Relaxed structures: P4/mmm MnGa(001) on Pbam Bi2Al4O9(001)

8 cells of MnGa(001) on 1 of Bi2Al4O9(001), with [1-10] along [100]; the film is strained by +3.6% and −1.6% in the plane and −1.1% along its normal. The learned potential PET-MAD placed the film on the substrate, for up to three pairs of terminations. DFT then relaxed up to 6 Å on each side of the interface, with the rest of the substrate held and the rest of the film rigid, and the same atoms of each slab alone.

The slab of Pbam Bi2Al4O9(001) alone (32 Al, 16 Bi and 72 O atoms), relaxed in r2SCAN+rVV10:
120
Lattice="7.6954 0 0 0 8.1016 0 0 0 35.84" pbc="T T F"
O 4.895 3.66 6.574
O 6.647 7.711 6.574
Bi 4.872 1.595 6.696
Bi 6.675 5.645 6.699
O 6.567 1.714 7.997
O 3.259 2.251 7.963
O 4.977 5.763 7.997
O 0.592 6.307 7.963
Al 7.449 0.026 8.137
Al 4.092 4.074 8.137
O 1 0.72 9.269
O 2.845 4.769 9.267
Al 2.677 1.298 9.357
Al 1.171 5.353 9.357
Al 6.632 2.748 9.464
O 5.025 3.432 9.533
Al 4.911 6.797 9.465
O 6.516 7.486 9.533
O 0.109 4.003 9.601
O 3.732 8.045 9.607
Al 0.004 0.007 10.794
O 2.818 2.42 10.76
Al 3.842 4.057 10.793
O 1.028 6.472 10.761
O 6.767 1.679 10.873
O 4.777 5.726 10.873
O 1.102 0.554 12.248
Bi 5.132 1.337 12.248
Bi 1.285 2.713 12.248
O 4.949 3.496 12.248
O 2.746 4.605 12.248
Bi 6.411 5.388 12.248
Bi 2.563 6.764 12.248
O 6.594 7.547 12.248
Al 0 0 13.726
O 6.722 1.67 13.669
O 2.874 2.381 13.669
Al 3.848 4.051 13.726
O 4.821 5.721 13.669
O 0.974 6.432 13.669
O 3.848 0 15.087
O 1.058 0.706 15.087
Al 2.703 1.313 15.087
Al 6.551 2.737 15.087
O 4.905 3.345 15.087
O 0 4.051 15.087
O 2.79 4.757 15.087
Al 1.145 5.364 15.087
Al 4.992 6.788 15.087
O 6.638 7.396 15.087
Al 0 0 16.448
Al 3.848 4.051 16.448
O 6.722 1.67 16.504
O 2.874 2.381 16.504
O 4.821 5.721 16.504
O 0.974 6.432 16.504
O 1.102 0.554 17.925
Bi 5.132 1.337 17.925
Bi 1.285 2.713 17.925
O 4.949 3.496 17.925
O 2.746 4.605 17.925
Bi 6.411 5.388 17.925
Bi 2.563 6.764 17.925
O 6.594 7.547 17.925
O 6.722 1.67 19.346
O 2.874 2.381 19.346
O 4.821 5.721 19.346
O 0.974 6.432 19.346
Al 0 0 19.402
Al 3.848 4.051 19.402
O 3.848 0 20.763
O 1.058 0.706 20.763
Al 2.703 1.313 20.763
Al 6.551 2.737 20.763
O 4.905 3.345 20.763
O 0 4.051 20.763
O 2.79 4.757 20.763
Al 1.145 5.364 20.763
Al 4.992 6.788 20.763
O 6.638 7.396 20.763
Al 0 0 22.124
Al 3.848 4.051 22.124
O 6.722 1.67 22.181
O 2.874 2.381 22.181
O 4.821 5.721 22.181
O 0.974 6.432 22.181
O 1.086 0.559 23.585
Bi 5.12 1.311 23.6
Bi 1.301 2.711 23.607
O 4.971 3.485 23.62
O 2.763 4.61 23.585
Bi 6.424 5.362 23.599
Bi 2.547 6.761 23.606
O 6.574 7.535 23.62
O 2.931 2.367 24.977
O 0.919 6.418 24.977
O 6.652 1.612 25.094
Al 3.867 4.043 25.056
O 4.893 5.663 25.094
Al 7.678 8.093 25.056
O 3.95 0.028 26.24
O 7.595 4.08 26.239
O 1.175 0.617 26.313
O 2.674 4.667 26.313
Al 2.789 1.291 26.381
Al 1.062 5.342 26.381
Al 6.525 2.736 26.489
Al 5.02 6.786 26.489
O 4.854 3.328 26.588
O 6.691 7.378 26.588
Al 3.604 4.024 27.709
Al 0.246 8.075 27.708
O 2.726 2.332 27.843
O 1.124 6.383 27.843
O 7.104 1.787 27.893
O 4.442 5.836 27.893
Bi 1.031 2.454 29.14
Bi 2.819 6.504 29.14
O 1.071 0.384 29.268
O 2.78 4.434 29.269

The strained slab of P4/mmm MnGa(001) alone (32 Ga and 32 Mn atoms), relaxed in r2SCAN+rVV10:
64
Lattice="7.6954 0 0 0 8.1016 0 0 0 25.92" pbc="T T F"
Mn 3.844 2.025 6.674
Mn 7.691 2.025 6.674
Mn 1.92 4.05 6.674
Mn 5.768 4.05 6.674
Mn 3.844 6.075 6.674
Mn 7.691 6.075 6.674
Mn 1.92 8.101 6.674
Mn 5.768 8.101 6.674
Ga 1.92 2.025 8.46
Ga 5.768 2.025 8.46
Ga 3.844 4.05 8.46
Ga 7.691 4.05 8.46
Ga 1.92 6.075 8.46
Ga 5.768 6.075 8.46
Ga 3.844 8.101 8.46
Ga 7.691 8.101 8.46
Mn 3.844 2.025 10.252
Mn 7.691 2.025 10.252
Mn 1.92 4.05 10.252
Mn 5.768 4.05 10.252
Mn 3.844 6.075 10.252
Mn 7.691 6.075 10.252
Mn 1.92 8.101 10.252
Mn 5.768 8.101 10.252
Ga 1.92 2.025 12.059
Ga 5.768 2.025 12.059
Ga 3.844 4.05 12.059
Ga 7.691 4.05 12.059
Ga 1.92 6.075 12.059
Ga 5.768 6.075 12.059
Ga 3.844 8.101 12.059
Ga 7.691 8.101 12.059
Mn 3.844 2.025 13.861
Mn 7.691 2.025 13.861
Mn 1.92 4.05 13.861
Mn 5.768 4.05 13.861
Mn 3.844 6.075 13.861
Mn 7.691 6.075 13.861
Mn 1.92 8.101 13.861
Mn 5.768 8.101 13.861
Ga 1.92 2.025 15.662
Ga 5.768 2.025 15.662
Ga 3.844 4.05 15.662
Ga 7.691 4.05 15.662
Ga 1.92 6.075 15.662
Ga 5.768 6.075 15.662
Ga 3.844 8.101 15.662
Ga 7.691 8.101 15.662
Mn 3.844 2.025 17.464
Mn 7.691 2.025 17.464
Mn 1.92 4.05 17.464
Mn 5.768 4.05 17.464
Mn 3.844 6.075 17.464
Mn 7.691 6.075 17.464
Mn 1.92 8.101 17.464
Mn 5.768 8.101 17.464
Ga 1.92 2.025 19.265
Ga 5.768 2.025 19.265
Ga 3.844 4.05 19.265
Ga 7.691 4.05 19.265
Ga 1.92 6.075 19.265
Ga 5.768 6.075 19.265
Ga 3.844 8.101 19.265
Ga 7.691 8.101 19.265
